Relaxed point defects in Ag2NiMnO4 (P2/m)

Each is one defect in a periodic cell, named by the atoms that it adds and removes. Nearby atoms may have rearranged, and its site needn't be the most stable one. Unless it was free, the lattice is the bulk crystal's, which may come from another functional.

One Mn vacancy (Ag24Mn11Ni12O48, net moment 0.7 μB), relaxed in r2SCAN+U:
95
Lattice="1.5531 0 12.3164 6.7423 -8.8453 12.3104 6.7423 8.8453 12.3104" pbc="T T T"
Ag 3.363 -2.947 6.173
Ag 3.363 2.947 6.173
O 3.439 -2.948 8.247
O 3.436 0 8.209
O 3.439 2.948 8.247
Mn 5.055 -2.946 9.241
Ni 2.462 -1.465 9.236
Mn 5.044 0 9.228
Ni 2.462 1.465 9.236
Mn 5.055 2.946 9.241
O 4.297 -4.428 10.231
O 4.286 -1.464 10.239
O 4.286 1.464 10.239
O 4.297 4.428 10.231
O 1.489 0 10.262
Ag 6.725 -2.94 12.321
Ag 4.144 -1.496 12.338
Ag 4.144 1.496 12.338
Ag 6.725 2.94 12.321
O 6.851 0 14.348
O 6.808 -5.898 14.357
O 6.767 -2.887 14.422
O 4.18 -1.694 14.363
O 4.18 1.694 14.363
O 6.767 2.887 14.422
O 6.808 5.898 14.357
Mn 8.428 -5.94 15.388
Ni 5.833 -4.423 15.391
Mn 8.428 -2.941 15.388
Ni 5.825 -1.461 15.379
Mn 8.428 0 15.388
Ni 5.825 1.461 15.379
Mn 8.428 2.941 15.388
Ni 5.833 4.423 15.391
Mn 8.428 5.94 15.388
O 7.486 -7.152 16.419
O 7.664 -4.361 16.377
O 4.859 -2.947 16.425
O 7.612 -1.459 16.361
O 5.151 0 16.353
O 7.612 1.459 16.361
O 4.859 2.947 16.425
O 7.664 4.361 16.377
O 7.486 7.152 16.419
Ag 7.523 -7.349 18.444
Ag 4.982 0 18.406
Ag 7.523 7.349 18.444
Ag 7.519 -4.408 18.459
Ag 7.517 -1.471 18.463
Ag 10.111 0 18.494
Ag 7.517 1.471 18.463
Ag 7.519 4.408 18.459
O 7.38 -7.381 20.543
O 10.182 -2.948 20.545
O 10.182 2.948 20.545
O 7.38 7.381 20.543
O 7.37 -4.417 20.551
O 7.367 -1.477 20.555
O 10.186 0 20.562
O 7.367 1.477 20.555
O 7.37 4.417 20.551
Mn 6.612 -5.899 21.541
Ni 9.204 -4.421 21.546
Ni 9.204 -1.476 21.546
Ni 9.204 1.476 21.546
Ni 9.204 4.421 21.546
Mn 6.612 5.899 21.541
O 8.228 -5.898 22.535
O 8.226 -2.948 22.548
O 11.042 -1.477 22.537
O 8.223 0 22.531
O 11.042 1.477 22.537
O 8.226 2.948 22.548
O 8.228 5.898 22.535
Ag 8.303 -5.898 24.609
Ag 10.89 -4.408 24.633
Ag 10.891 -1.471 24.629
Ag 8.298 0 24.599
Ag 10.891 1.471 24.629
Ag 10.89 4.408 24.633
Ag 8.303 5.898 24.609
Ag 13.427 0 24.687
O 10.745 -4.361 26.715
O 10.797 -1.459 26.731
O 13.257 0 26.739
O 10.797 1.459 26.731
O 10.745 4.361 26.715
Ni 12.584 -1.461 27.714
Ni 12.584 1.461 27.714
O 11.642 -2.887 28.671
O 11.557 0 28.744
O 11.642 2.887 28.671
Ag 11.684 -2.94 30.771
Ag 11.684 2.94 30.771
Mn 13.365 0 33.864
